Relaxed surfaces of Ga3TeY15S11 (P1)

Miller indices refer to the conventional cell with roughly a = 6.9 Å, b = 10.6 Å, c = 10.6 Å, alpha = 73.4°, beta = 109.1°, gamma = 109.1°. A slab's termination, or an adsorbate's site, needn't be the most stable one. Unless it was free, the lattice is the bulk crystal's, which may come from another functional.

A (11-3) slab (9 Ga, 33 S, 3 Te and 45 Y atoms), relaxed in RPBE with the first 59 atoms held:
90
Lattice="14.5796 0 0 3.3387 16.7833 0 0 0 21.3496" pbc="T T F"
Te 12.34 3.349 6.05
Ga 16.797 11.191 6.306
S 8.905 1.092 6.404
S 6.689 4.466 6.42
Ga 1.124 5.606 6.392
S 10.024 6.757 6.386
S 7.831 10.095 6.417
S 11.157 12.315 6.384
Ga 3.351 16.759 6.419
S 3.474 2.202 6.536
S 4.528 7.827 6.511
S 13.413 9.003 6.489
S 14.515 14.508 6.482
S 8.941 15.65 6.455
Y 7.268 7.294 6.558
S 5.666 13.409 6.565
Y 11.754 15.085 6.628
Y 0.718 2.759 6.699
Y 9.416 3.923 6.653
Y 3.931 5.036 6.724
Y 1.671 8.399 6.686
Y 10.652 9.53 6.668
Y 5.033 10.636 6.709
Y 13.957 11.755 6.746
Y 2.801 13.972 6.689
Y 11.706 0.419 6.771
Y 6.186 1.638 6.768
Y 12.881 6.307 6.754
Y 8.409 12.875 6.772
Y 6.165 16.2 6.774
Y 16.784 11.202 9.263
Ga 11.757 15.1 9.348
Y 0 0.002 9.408
S 11.802 0.538 9.437
Y 8.984 1.104 9.4
S 6.14 1.617 9.387
Y 3.368 2.225 9.386
S 0.563 2.789 9.431
Ga 9.529 3.901 9.411
Y 6.69 4.3 9.425
S 3.921 5.017 9.386
Y 1.125 5.572 9.401
S 12.962 6.137 9.416
Y 10.233 6.68 9.416
Te 7.264 7.27 9.416
Y 4.309 7.854 9.404
S 16.182 8.395 9.44
Y 13.438 8.968 9.417
Ga 10.64 9.51 9.411
Y 7.876 10.23 9.392
S 5.034 10.632 9.379
S 14.016 11.745 9.411
Y 11.202 12.305 9.41
S 8.379 12.922 9.394
Y 5.591 13.427 9.418
S 17.355 13.993 9.425
Y 14.553 14.53 9.405
Y 8.948 15.659 9.406
S 6.152 16.217 9.455
Y 12.336 3.342 9.397
Y 11.734 0.575 12.045
Y 12.86 6.134 12.039
Y 13.836 11.779 12.038
Y 6.204 1.648 12.052
Y 15.125 2.79 12.085
Y 9.512 3.895 12.145
Y 3.928 5.01 12.12
Y 16.181 8.232 12.104
Y 10.637 9.499 12.146
Y 5.182 10.597 12.123
Y 8.432 12.88 12.056
Y 17.373 14.135 12.091
Y 11.731 15.121 12.103
Y 6.171 16.223 12.156
S 14.497 0.058 12.28
S 12.332 3.344 12.344
S 6.757 4.432 12.348
S 15.603 5.549 12.269
Y 7.306 7.232 12.315
S 7.912 10.065 12.348
S 14.528 14.58 12.329
S 8.985 15.659 12.313
S 9.003 1.101 12.41
Ga 3.371 2.23 12.428
S 10.126 6.685 12.441
Ga 4.48 7.804 12.439
S 13.408 8.917 12.352
S 11.186 12.317 12.428
Ga 5.601 13.437 12.425
Te 16.751 11.192 12.673

A (-231) slab (9 Ga, 33 S, 3 Te and 45 Y atoms), relaxed in RPBE with the first 30 atoms held:
90
Lattice="14.5931 0 0 3.3108 16.7888 0 0 0 21.3395" pbc="T T F"
Y 11.189 12.315 10.51
S 3.917 5.04 10.588
Y 10.068 6.713 10.647
S 5.016 10.64 10.648
Y 14.531 14.54 10.648
S 6.142 16.216 10.633
S 11.812 0.552 10.73
Y 8.976 1.125 10.658
S 6.211 1.673 10.654
Y 3.529 2.193 10.651
Te 0.556 2.799 10.677
Y 12.194 3.402 10.687
Ga 9.467 3.933 10.658
Y 6.694 4.478 10.654
Y 15.711 5.769 10.654
S 12.904 6.166 10.672
S 7.245 7.271 10.657
Y 4.474 7.855 10.674
S 16.243 8.455 10.686
Y 13.438 8.964 10.664
Ga 10.63 9.507 10.659
Y 16.795 11.195 10.663
S 14.011 11.748 10.656
S 8.345 12.888 10.66
Y 5.559 13.424 10.665
S 17.317 13.939 10.677
Ga 11.736 15.117 10.663
Y 8.935 15.676 10.66
Y 3.291 16.618 10.661
Y 7.815 10.072 10.83
Te 7.84 10.074 7.134
S 8.958 1.127 7.649
Ga 15.692 5.606 7.607
Ga 16.763 11.204 7.614
S 11.174 12.349 7.633
Ga 17.893 16.785 7.635
Y 15.139 2.801 7.726
S 6.716 4.444 7.704
S 10.071 6.687 7.673
S 8.938 15.708 7.708
S 3.462 2.215 7.773
S 12.293 3.359 7.757
S 4.537 7.801 7.833
S 13.455 8.953 7.751
S 5.64 13.444 7.826
S 14.514 14.569 7.756
Y 9.553 3.9 7.92
Y 3.922 5.028 7.94
Y 1.661 8.405 7.939
Y 10.777 9.467 7.905
Y 17.339 13.987 7.936
Y 11.774 15.131 7.92
Y 6.207 1.672 8.025
Y 12.857 6.153 8.011
Y 7.276 7.135 8.022
Y 4.935 10.654 7.979
Y 13.956 11.779 8
Y 8.415 13.012 8.018
Y 6.129 16.234 7.967
Y 11.744 0.567 8.052
Y 11.777 0.568 13.333
Y 6.213 1.69 13.312
Y 3.919 5.042 13.344
Y 12.871 6.157 13.294
Y 7.285 7.241 13.317
Y 14.078 11.735 13.294
Y 8.332 12.899 13.338
Y 17.328 13.995 13.349
Y 9.496 3.928 13.403
Y 16.236 8.397 13.353
Y 10.596 9.397 13.423
Y 5.003 10.635 13.386
Y 11.734 15.232 13.419
Y 6.122 16.227 13.371
S 15.615 5.634 13.536
S 16.752 11.203 13.524
S 8.949 15.696 13.543
S 14.508 0.001 13.553
Y 15.142 2.805 13.579
S 12.325 3.366 13.65
S 6.74 4.471 13.561
S 13.452 8.929 13.586
S 7.833 10.046 13.613
S 14.561 14.569 13.582
S 9.019 1.141 13.69
Ga 3.372 2.241 13.69
S 10.101 6.679 13.678
Ga 4.461 7.831 13.684
Ga 5.543 13.439 13.692
Te 11.235 12.304 14.378

A (-231) slab (9 Ga, 33 S, 3 Te and 45 Y atoms), relaxed in RPBE with the first 59 atoms held:
90
Lattice="14.5931 0 0 3.3108 16.7888 0 0 0 21.3395" pbc="T T F"
Te 7.84 10.074 5.884
S 8.958 1.127 6.399
Ga 15.692 5.606 6.357
S 10.071 6.687 6.423
Ga 16.763 11.204 6.364
S 11.174 12.349 6.383
Ga 17.893 16.785 6.385
S 3.462 2.215 6.523
Y 15.139 2.801 6.476
S 12.293 3.359 6.507
S 6.716 4.444 6.454
S 13.455 8.953 6.501
S 14.514 14.569 6.506
S 8.938 15.708 6.458
S 4.537 7.801 6.583
S 5.64 13.444 6.576
Y 9.553 3.9 6.67
Y 3.922 5.028 6.69
Y 1.661 8.405 6.689
Y 10.777 9.467 6.655
Y 4.935 10.654 6.729
Y 17.339 13.987 6.686
Y 11.774 15.131 6.67
Y 6.129 16.234 6.717
Y 11.744 0.567 6.802
Y 6.207 1.672 6.775
Y 12.857 6.153 6.761
Y 7.276 7.135 6.772
Y 13.956 11.779 6.75
Y 8.415 13.012 6.768
S 3.917 5.04 9.338
Y 11.189 12.315 9.26
Y 8.976 1.125 9.408
S 6.211 1.673 9.404
Y 3.529 2.193 9.401
Te 0.556 2.799 9.427
Y 12.194 3.402 9.437
Ga 9.467 3.933 9.408
Y 6.694 4.478 9.404
Y 15.711 5.769 9.404
S 12.904 6.166 9.422
Y 10.068 6.713 9.397
S 7.245 7.271 9.407
Y 4.474 7.855 9.424
S 16.243 8.455 9.436
Y 13.438 8.964 9.414
Ga 10.63 9.507 9.409
S 5.016 10.64 9.398
Y 16.795 11.195 9.413
S 14.011 11.748 9.406
S 8.345 12.888 9.41
Y 5.559 13.424 9.415
S 17.317 13.939 9.427
Y 14.531 14.54 9.398
Ga 11.736 15.117 9.413
Y 8.935 15.676 9.41
S 6.142 16.216 9.383
Y 3.291 16.618 9.411
S 11.812 0.552 9.48
Y 7.832 10.072 9.387
Y 12.869 6.16 12.044
Y 14.077 11.734 12.043
Y 11.775 0.568 12.083
Y 6.213 1.691 12.061
Y 3.919 5.042 12.095
Y 7.285 7.252 12.056
Y 16.237 8.397 12.104
Y 5.019 10.631 12.122
Y 8.33 12.886 12.075
Y 17.329 13.994 12.1
Y 6.123 16.226 12.122
Y 9.494 3.93 12.153
Y 10.58 9.404 12.161
Y 11.732 15.232 12.169
S 14.508 0.001 12.303
Y 15.141 2.806 12.329
S 6.739 4.475 12.31
S 15.614 5.635 12.286
S 13.45 8.93 12.334
S 7.832 10.049 12.259
S 16.752 11.203 12.272
S 14.56 14.568 12.332
S 8.948 15.693 12.293
S 9.018 1.142 12.44
Ga 3.371 2.242 12.44
S 12.323 3.368 12.4
S 10.097 6.686 12.423
Ga 4.463 7.833 12.434
Ga 5.546 13.436 12.439
Te 11.23 12.302 13.124

A (-231) slab with N added as an adsorbate (9 Ga, 1 N, 33 S, 3 Te and 45 Y atoms), relaxed in RPBE with the first 60 atoms held:
91
Lattice="14.5931 0 0 3.3108 16.7888 0 0 0 21.3395" pbc="T T F"
Te 11.235 12.304 5.711
S 9.019 1.141 6.399
Ga 3.372 2.241 6.399
S 12.325 3.366 6.44
S 10.101 6.679 6.412
Ga 4.461 7.831 6.405
Ga 5.543 13.439 6.397
S 14.508 0.001 6.537
Y 15.142 2.805 6.51
S 6.74 4.471 6.528
S 13.452 8.929 6.504
S 7.833 10.046 6.476
S 14.561 14.569 6.508
S 8.949 15.696 6.546
S 15.615 5.634 6.554
S 16.752 11.203 6.566
Y 9.496 3.928 6.687
Y 3.919 5.042 6.746
Y 16.236 8.397 6.737
Y 10.596 9.397 6.667
Y 5.003 10.635 6.704
Y 17.328 13.995 6.741
Y 11.734 15.232 6.671
Y 6.122 16.227 6.719
Y 11.777 0.568 6.757
Y 6.213 1.69 6.778
Y 12.871 6.157 6.796
Y 7.285 7.241 6.773
Y 14.078 11.735 6.796
Y 8.332 12.899 6.752
Y 7.815 10.072 9.26
S 11.812 0.552 9.36
Y 8.976 1.125 9.432
S 6.211 1.673 9.436
Y 3.529 2.193 9.438
Te 0.556 2.799 9.412
Y 12.194 3.402 9.402
Ga 9.467 3.933 9.432
Y 6.694 4.478 9.435
Y 15.711 5.769 9.435
S 12.904 6.166 9.418
Y 10.068 6.713 9.443
S 7.245 7.271 9.433
Y 4.474 7.855 9.416
S 16.243 8.455 9.403
Y 13.438 8.964 9.426
Ga 10.63 9.507 9.431
S 5.016 10.64 9.441
Y 16.795 11.195 9.427
S 14.011 11.748 9.434
S 8.345 12.888 9.429
Y 5.559 13.424 9.424
S 17.317 13.939 9.413
Y 14.531 14.54 9.442
Ga 11.736 15.117 9.427
Y 8.935 15.676 9.43
Y 3.291 16.618 9.428
S 3.917 5.04 9.502
S 6.142 16.216 9.456
Y 11.189 12.315 9.58
Y 11.761 0.584 12.041
Y 6.287 1.613 12.052
Y 12.743 6.228 12.062
Y 7.238 7.13 12.072
Y 16.26 8.529 12.128
Y 4.93 10.664 12.107
Y 13.953 11.802 12.088
Y 8.421 12.986 12.071
Y 6.13 16.191 12.12
S 3.611 2.051 12.198
Y 9.547 3.902 12.174
Y 10.759 9.495 12.179
Y 17.352 14.032 12.158
Y 11.792 15.115 12.17
S 12.277 3.391 12.324
Y 3.753 4.955 12.314
S 4.513 7.805 12.266
S 13.438 8.992 12.324
S 5.643 13.424 12.269
S 14.53 14.587 12.329
S 6.692 4.423 12.375
S 10.005 6.69 12.428
S 8.963 15.672 12.371
Ga 0.018 0.028 12.453
S 8.999 1.117 12.455
Y 0.607 2.942 12.496
Ga 16.765 11.268 12.484
S 11.176 12.348 12.457
Ga 15.495 5.809 12.656
Te 7.825 10.06 12.947
N 1.994 4.392 13.368

A (-231) slab with N added as an adsorbate (9 Ga, 1 N, 33 S, 3 Te and 45 Y atoms), relaxed in RPBE with the first 59 atoms held:
91
Lattice="14.5931 0 0 3.3108 16.7888 0 0 0 21.3395" pbc="T T F"
Te 7.84 10.074 5.884
S 8.958 1.127 6.399
Ga 15.692 5.606 6.357
S 10.071 6.687 6.423
Ga 16.763 11.204 6.364
S 11.174 12.349 6.383
Ga 17.893 16.785 6.385
S 3.462 2.215 6.523
Y 15.139 2.801 6.476
S 12.293 3.359 6.507
S 6.716 4.444 6.454
S 13.455 8.953 6.501
S 14.514 14.569 6.506
S 8.938 15.708 6.458
S 4.537 7.801 6.583
S 5.64 13.444 6.576
Y 9.553 3.9 6.67
Y 3.922 5.028 6.69
Y 1.661 8.405 6.689
Y 10.777 9.467 6.655
Y 4.935 10.654 6.729
Y 17.339 13.987 6.686
Y 11.774 15.131 6.67
Y 6.129 16.234 6.717
Y 11.744 0.567 6.802
Y 6.207 1.672 6.775
Y 12.857 6.153 6.761
Y 7.276 7.135 6.772
Y 13.956 11.779 6.75
Y 8.415 13.012 6.768
S 3.917 5.04 9.338
Y 11.189 12.315 9.26
Y 8.976 1.125 9.408
S 6.211 1.673 9.404
Y 3.529 2.193 9.401
Te 0.556 2.799 9.427
Y 12.194 3.402 9.437
Ga 9.467 3.933 9.408
Y 6.694 4.478 9.404
Y 15.711 5.769 9.404
S 12.904 6.166 9.422
Y 10.068 6.713 9.397
S 7.245 7.271 9.407
Y 4.474 7.855 9.424
S 16.243 8.455 9.436
Y 13.438 8.964 9.414
Ga 10.63 9.507 9.409
S 5.016 10.64 9.398
Y 16.795 11.195 9.413
S 14.011 11.748 9.406
S 8.345 12.888 9.41
Y 5.559 13.424 9.415
S 17.317 13.939 9.427
Y 14.531 14.54 9.398
Ga 11.736 15.117 9.413
Y 8.935 15.676 9.41
S 6.142 16.216 9.383
Y 3.291 16.618 9.411
S 11.812 0.552 9.48
Y 7.829 10.07 9.382
Y 6.332 1.615 12.043
Y 12.785 6.215 12.031
Y 14.073 11.764 12.042
Y 11.819 0.581 12.086
Y 7.266 7.238 12.063
Y 16.233 8.448 12.106
Y 5.008 10.587 12.125
Y 8.33 12.866 12.074
Y 17.335 13.992 12.098
Y 6.109 16.112 12.108
Y 9.511 3.934 12.156
Y 3.86 4.91 12.25
S 15.466 5.803 12.175
Y 10.56 9.42 12.159
Y 11.756 15.218 12.162
S 6.756 4.446 12.31
S 13.425 8.968 12.322
S 7.818 10.034 12.254
S 16.747 11.225 12.277
S 14.574 14.583 12.33
S 8.964 15.655 12.279
S 17.845 16.787 12.309
S 9.083 1.141 12.449
S 12.332 3.402 12.396
S 10.053 6.703 12.431
Ga 4.434 7.807 12.441
Ga 5.541 13.376 12.45
Y 0.739 2.913 12.472
Ga 3.577 2.052 12.594
Te 11.226 12.305 13.118
N 2.561 3.508 13.349

A (-231) slab with N added as an adsorbate (9 Ga, 1 N, 33 S, 3 Te and 45 Y atoms), relaxed in RPBE with the first 59 atoms held:
91
Lattice="14.5931 0 0 3.3108 16.7888 0 0 0 21.3395" pbc="T T F"
Te 7.84 10.074 5.884
S 8.958 1.127 6.399
Ga 15.692 5.606 6.357
S 10.071 6.687 6.423
Ga 16.763 11.204 6.364
S 11.174 12.349 6.383
Ga 17.893 16.785 6.385
S 3.462 2.215 6.523
Y 15.139 2.801 6.476
S 12.293 3.359 6.507
S 6.716 4.444 6.454
S 13.455 8.953 6.501
S 14.514 14.569 6.506
S 8.938 15.708 6.458
S 4.537 7.801 6.583
S 5.64 13.444 6.576
Y 9.553 3.9 6.67
Y 3.922 5.028 6.69
Y 1.661 8.405 6.689
Y 10.777 9.467 6.655
Y 4.935 10.654 6.729
Y 17.339 13.987 6.686
Y 11.774 15.131 6.67
Y 6.129 16.234 6.717
Y 11.744 0.567 6.802
Y 6.207 1.672 6.775
Y 12.857 6.153 6.761
Y 7.276 7.135 6.772
Y 13.956 11.779 6.75
Y 8.415 13.012 6.768
S 3.917 5.04 9.338
Y 11.189 12.315 9.26
Y 8.976 1.125 9.408
S 6.211 1.673 9.404
Y 3.529 2.193 9.401
Te 0.556 2.799 9.427
Y 12.194 3.402 9.437
Ga 9.467 3.933 9.408
Y 6.694 4.478 9.404
Y 15.711 5.769 9.404
S 12.904 6.166 9.422
Y 10.068 6.713 9.397
S 7.245 7.271 9.407
Y 4.474 7.855 9.424
S 16.243 8.455 9.436
Y 13.438 8.964 9.414
Ga 10.63 9.507 9.409
S 5.016 10.64 9.398
Y 16.795 11.195 9.413
S 14.011 11.748 9.406
S 8.345 12.888 9.41
Y 5.559 13.424 9.415
S 17.317 13.939 9.427
Y 14.531 14.54 9.398
Ga 11.736 15.117 9.413
Y 8.935 15.676 9.41
S 6.142 16.216 9.383
Y 3.291 16.618 9.411
S 11.812 0.552 9.48
Y 7.814 10.055 9.332
N 11.012 11.733 11.528
Y 12.847 6.194 12.046
Y 11.801 0.617 12.081
Y 6.222 1.757 12.056
Y 3.908 5.072 12.095
Y 7.294 7.282 12.055
Y 16.247 8.495 12.109
Y 10.564 9.568 12.107
Y 5.051 10.645 12.127
Y 2.81 13.955 12.117
Y 6.166 16.256 12.123
Y 9.505 3.989 12.151
S 2.231 11.229 12.225
Y 13.04 12.029 12.204
Y 9.07 12.807 12.174
S 8.971 15.761 12.249
S 14.529 0.007 12.3
Y 15.138 2.829 12.328
S 6.74 4.527 12.312
S 15.597 5.695 12.29
S 13.376 9.064 12.332
S 7.877 10.116 12.251
S 14.586 14.64 12.279
Y 11.757 15.422 12.285
S 9.045 1.25 12.433
Ga 3.372 2.275 12.439
S 12.337 3.418 12.4
S 10.103 6.721 12.402
Ga 4.465 7.857 12.424
Ga 5.7 13.436 12.378
Te 11.303 13.3 14.453

A (122) slab (9 Ga, 33 S, 3 Te and 45 Y atoms), relaxed in RPBE with the first 30 atoms held:
90
Lattice="12.8066 0 0 6.3929 19.1835 0 0 0 21.3468" pbc="T T F"
Y 7.685 2.561 10.502
S 7.723 8.953 10.615
Y 3.861 1.276 10.682
S 10.265 1.35 10.671
S 1.321 2.57 10.731
S 5.1 3.82 10.665
Y 11.54 3.847 10.695
Y 2.567 5.114 10.681
S 8.998 5.097 10.663
Y 6.419 6.374 10.668
Ga 12.82 6.393 10.68
S 3.846 7.686 10.686
Y 10.26 7.654 10.66
Y 5.14 10.229 10.665
S 11.499 10.165 10.678
Y 8.994 11.489 10.669
S 15.406 11.492 10.683
Y 12.744 12.653 10.677
Ga 6.467 12.755 10.676
Y 16.8 14.022 10.688
S 10.233 14.069 10.673
Y 7.696 15.343 10.675
Te 14.098 15.36 10.675
S 17.93 16.611 10.68
Y 11.372 16.692 10.661
S 8.928 17.915 10.676
Y 15.456 18.049 10.67
Y 6.408 19.177 10.678
Ga 12.811 19.178 10.666
Y 14.112 8.935 10.845
Te 14.096 8.959 7.237
Ga 0.016 0.001 7.649
Ga 6.445 6.352 7.643
S 7.707 2.527 7.671
S 8.926 11.509 7.73
Ga 12.798 12.782 7.657
S 16.698 14.112 7.717
S 7.701 15.34 7.749
S 11.502 16.642 7.716
S 15.362 17.899 7.721
S 3.859 1.281 7.754
S 11.529 3.802 7.758
S 2.567 5.059 7.783
S 10.237 7.643 7.76
S 5.154 10.247 7.762
Y 14.071 15.343 7.755
Y 12.76 6.265 7.939
Y 6.429 12.794 7.945
Y 12.798 19.176 7.931
Y 10.263 1.274 7.986
Y 1.314 2.539 8.04
Y 5.123 3.815 7.989
Y 8.992 5.085 7.987
Y 3.944 7.617 7.993
Y 7.687 8.931 7.966
Y 11.384 10.257 7.986
Y 15.461 11.629 8.001
Y 10.236 14.079 7.996
Y 17.95 16.633 8
Y 8.961 17.899 7.995
Y 4.998 3.885 13.349
Y 9.055 5.237 13.342
Y 7.691 8.962 13.305
Y 10.241 14.036 13.349
Y 10.361 1.246 13.371
Y 1.296 2.544 13.384
Y 12.823 6.39 13.416
Y 3.86 7.689 13.363
Y 11.518 10.217 13.366
Y 15.389 11.496 13.368
Y 6.432 12.766 13.406
Y 17.954 16.604 13.355
Y 8.972 17.866 13.354
Y 12.738 19.065 13.41
S 3.834 1.261 13.581
S 11.561 3.858 13.6
S 2.528 5.122 13.622
S 10.277 7.711 13.605
S 5.132 10.239 13.591
S 8.964 11.483 13.593
S 16.692 14.056 13.635
S 7.709 15.308 13.603
Y 14.11 15.297 13.595
S 11.502 16.587 13.621
S 15.376 17.857 13.592
Ga 6.414 6.407 13.656
S 14.115 8.937 13.669
Ga 12.812 12.757 13.732
Ga 6.439 19.149 13.715
Te 7.689 2.569 14.117

A (122) slab (9 Ga, 33 S, 3 Te and 45 Y atoms), relaxed in RPBE with the first 59 atoms held:
90
Lattice="12.8066 0 0 6.3929 19.1835 0 0 0 21.3468" pbc="T T F"
Te 14.096 8.959 5.987
Ga 0.016 0.001 6.399
S 7.707 2.527 6.421
Ga 6.445 6.352 6.393
Ga 12.798 12.782 6.407
S 3.859 1.281 6.504
S 11.529 3.802 6.508
S 2.567 5.059 6.533
S 10.237 7.643 6.51
S 5.154 10.247 6.512
S 8.926 11.509 6.48
S 16.698 14.112 6.467
S 7.701 15.34 6.499
Y 14.071 15.343 6.505
S 11.502 16.642 6.466
S 15.362 17.899 6.471
Y 10.263 1.274 6.736
Y 5.123 3.815 6.739
Y 8.992 5.085 6.737
Y 12.76 6.265 6.689
Y 3.944 7.617 6.743
Y 7.687 8.931 6.716
Y 11.384 10.257 6.736
Y 6.429 12.794 6.695
Y 10.236 14.079 6.746
Y 8.961 17.899 6.745
Y 12.798 19.176 6.681
Y 1.314 2.539 6.79
Y 15.461 11.629 6.751
Y 17.95 16.633 6.75
Y 7.685 2.561 9.252
Y 3.861 1.276 9.432
S 10.265 1.35 9.421
S 5.1 3.82 9.415
Y 11.54 3.847 9.445
Y 2.567 5.114 9.431
S 8.998 5.097 9.413
Y 6.419 6.374 9.418
Ga 12.82 6.393 9.43
S 3.846 7.686 9.436
Y 10.26 7.654 9.41
S 7.723 8.953 9.365
Y 5.14 10.229 9.415
S 11.499 10.165 9.428
Y 8.994 11.489 9.419
S 15.406 11.492 9.433
Y 12.744 12.653 9.427
Ga 6.467 12.755 9.426
Y 16.8 14.022 9.438
S 10.233 14.069 9.423
Y 7.696 15.343 9.425
Te 14.098 15.36 9.425
S 17.93 16.611 9.43
Y 11.372 16.692 9.411
S 8.928 17.915 9.426
Y 15.456 18.049 9.42
Y 6.408 19.177 9.428
Ga 12.811 19.178 9.416
S 1.321 2.57 9.481
Y 14.104 8.938 9.406
Y 10.359 1.248 12.121
Y 1.294 2.546 12.135
Y 4.998 3.888 12.1
Y 9.054 5.241 12.092
Y 3.854 7.693 12.102
Y 7.69 8.964 12.054
Y 11.527 10.215 12.105
Y 15.381 11.489 12.107
Y 10.24 14.036 12.1
Y 17.953 16.605 12.105
Y 8.971 17.867 12.104
Y 12.828 6.404 12.155
Y 6.43 12.767 12.156
Y 12.737 19.067 12.161
S 3.832 1.264 12.331
S 11.563 3.866 12.35
S 10.282 7.714 12.35
S 14.115 8.941 12.321
S 5.125 10.238 12.336
S 8.965 11.483 12.343
Y 14.11 15.297 12.346
S 15.376 17.859 12.343
S 2.527 5.128 12.366
Ga 6.411 6.411 12.407
S 16.69 14.056 12.383
S 7.709 15.308 12.353
S 11.502 16.588 12.371
Ga 12.811 12.756 12.484
Ga 6.438 19.15 12.466
Te 7.689 2.57 12.874

A (122) slab with N added as an adsorbate (9 Ga, 1 N, 33 S, 3 Te and 45 Y atoms), relaxed in RPBE with the first 59 atoms held:
91
Lattice="12.8066 0 0 6.3929 19.1835 0 0 0 21.3468" pbc="T T F"
Te 7.689 2.569 5.979
Ga 6.414 6.407 6.441
S 14.115 8.937 6.428
Ga 12.812 12.757 6.365
Ga 6.439 19.149 6.382
S 3.834 1.261 6.516
S 11.561 3.858 6.497
S 2.528 5.122 6.475
S 10.277 7.711 6.492
S 5.132 10.239 6.506
S 8.964 11.483 6.504
S 16.692 14.056 6.462
S 7.709 15.308 6.493
Y 14.11 15.297 6.502
S 11.502 16.587 6.476
S 15.376 17.857 6.505
Y 10.361 1.246 6.726
Y 1.296 2.544 6.713
Y 4.998 3.885 6.748
Y 12.823 6.39 6.681
Y 3.86 7.689 6.734
Y 11.518 10.217 6.731
Y 15.389 11.496 6.729
Y 6.432 12.766 6.691
Y 10.241 14.036 6.747
Y 17.954 16.604 6.742
Y 8.972 17.866 6.743
Y 12.738 19.065 6.687
Y 9.055 5.237 6.755
Y 7.691 8.962 6.792
Y 14.112 8.935 9.252
Y 3.861 1.276 9.414
S 10.265 1.35 9.426
S 1.321 2.57 9.366
S 5.1 3.82 9.432
Y 11.54 3.847 9.402
Y 2.567 5.114 9.416
S 8.998 5.097 9.433
Y 6.419 6.374 9.429
Ga 12.82 6.393 9.417
S 3.846 7.686 9.411
Y 10.26 7.654 9.436
Y 5.14 10.229 9.432
S 11.499 10.165 9.419
Y 8.994 11.489 9.428
S 15.406 11.492 9.414
Y 12.744 12.653 9.42
Ga 6.467 12.755 9.421
Y 16.8 14.022 9.409
S 10.233 14.069 9.424
Y 7.696 15.343 9.422
Te 14.098 15.36 9.422
S 17.93 16.611 9.417
Y 11.372 16.692 9.436
S 8.928 17.915 9.421
Y 15.456 18.049 9.427
Y 6.408 19.177 9.418
Ga 12.811 19.178 9.431
S 7.723 8.953 9.482
Y 7.683 2.561 9.402
Y 10.265 1.276 12.102
Y 1.327 2.563 12.051
Y 5.135 3.806 12.097
Y 8.977 5.06 12.102
Y 3.934 7.618 12.107
Y 7.661 8.918 12.132
Y 11.292 10.135 12.086
Y 6.45 12.792 12.142
Y 10.123 14.106 12.083
Y 17.978 16.7 12.098
Y 8.965 17.923 12.103
Y 12.755 6.268 12.158
S 16.886 14.19 12.223
Y 12.804 19.172 12.155
S 3.871 1.29 12.337
S 7.703 2.515 12.324
S 11.523 3.797 12.325
S 2.572 5.065 12.316
S 10.204 7.587 12.348
S 5.147 10.261 12.331
S 8.904 11.486 12.349
Y 15.38 11.773 12.282
S 7.679 15.38 12.343
S 11.474 16.632 12.378
S 15.365 17.904 12.36
Ga 0.032 0.041 12.461
Ga 6.432 6.344 12.457
Y 14.061 15.186 12.49
Ga 12.539 12.666 12.608
Te 14.073 8.971 12.844
N 14.239 13.249 13.331

A (122) slab with N added as an adsorbate (9 Ga, 1 N, 33 S, 3 Te and 45 Y atoms), relaxed in RPBE with the first 59 atoms held:
91
Lattice="12.8066 0 0 6.3929 19.1835 0 0 0 21.3468" pbc="T T F"
Te 14.096 8.959 5.987
Ga 0.016 0.001 6.399
S 7.707 2.527 6.421
Ga 6.445 6.352 6.393
Ga 12.798 12.782 6.407
S 3.859 1.281 6.504
S 11.529 3.802 6.508
S 2.567 5.059 6.533
S 10.237 7.643 6.51
S 5.154 10.247 6.512
S 8.926 11.509 6.48
S 16.698 14.112 6.467
S 7.701 15.34 6.499
Y 14.071 15.343 6.505
S 11.502 16.642 6.466
S 15.362 17.899 6.471
Y 10.263 1.274 6.736
Y 5.123 3.815 6.739
Y 8.992 5.085 6.737
Y 12.76 6.265 6.689
Y 3.944 7.617 6.743
Y 7.687 8.931 6.716
Y 11.384 10.257 6.736
Y 6.429 12.794 6.695
Y 10.236 14.079 6.746
Y 8.961 17.899 6.745
Y 12.798 19.176 6.681
Y 1.314 2.539 6.79
Y 15.461 11.629 6.751
Y 17.95 16.633 6.75
Y 7.685 2.561 9.252
Y 3.861 1.276 9.432
S 10.265 1.35 9.421
S 5.1 3.82 9.415
Y 11.54 3.847 9.445
Y 2.567 5.114 9.431
S 8.998 5.097 9.413
Y 6.419 6.374 9.418
Ga 12.82 6.393 9.43
S 3.846 7.686 9.436
Y 10.26 7.654 9.41
S 7.723 8.953 9.365
Y 5.14 10.229 9.415
S 11.499 10.165 9.428
Y 8.994 11.489 9.419
S 15.406 11.492 9.433
Y 12.744 12.653 9.427
Ga 6.467 12.755 9.426
Y 16.8 14.022 9.438
S 10.233 14.069 9.423
Y 7.696 15.343 9.425
Te 14.098 15.36 9.425
S 17.93 16.611 9.43
Y 11.372 16.692 9.411
S 8.928 17.915 9.426
Y 15.456 18.049 9.42
Y 6.408 19.177 9.428
Ga 12.811 19.178 9.416
S 1.321 2.57 9.481
Y 14.093 8.935 9.416
Y 10.358 1.244 12.123
Y 1.308 2.563 12.131
Y 5.001 3.881 12.1
Y 9.037 5.209 12.095
Y 3.846 7.696 12.104
Y 7.666 8.947 12.052
Y 11.438 10.117 12.081
Y 6.453 12.768 12.146
Y 10.129 14.066 12.086
Y 17.976 16.67 12.107
Y 8.974 17.888 12.105
Y 12.819 6.395 12.156
S 16.887 14.145 12.23
Y 12.745 19.032 12.16
S 3.841 1.268 12.329
S 11.56 3.858 12.343
S 14.091 8.934 12.326
S 5.106 10.253 12.326
S 8.937 11.459 12.327
Y 15.286 11.616 12.289
S 7.688 15.348 12.347
S 15.385 17.854 12.336
S 2.529 5.13 12.368
Ga 6.398 6.403 12.411
S 10.254 7.658 12.356
S 11.472 16.573 12.364
Ga 0.061 0.006 12.474
Y 14.121 15.117 12.499
Ga 12.537 12.659 12.705
Te 7.678 2.544 12.876
N 14.287 13.181 13.353
